Relaxed surfaces of CuSbGe2SiTe (P3m1)

Miller indices refer to the conventional cell with roughly a = 4.1 Å, c = 10.2 Å. A slab's termination, or an adsorbate's site, needn't be the most stable one. Unless it was free, the lattice is the bulk crystal's, which may come from another functional.

A (0001) slab (2 Cu, 4 Ge, 2 Sb, 2 Si and 2 Te atoms), relaxed in r2SCAN+rVV10 with the first 5 atoms held:
12
Lattice="4.1094 0 0 -2.0547 3.5588 0 0 0 32.101" pbc="T T F"
Si 2.055 1.186 11.498
Te 2.055 1.186 14.033
Cu 0 0 14.792
Sb 0 0 17.309
Ge 0 2.373 18.506
Sb 0 0 7.119
Ge 0 2.373 8.338
Ge 0 2.373 10.793
Ge 0 2.373 20.966
Si 2.055 1.186 21.647
Te 2.055 1.186 24.215
Cu 0 0 24.346
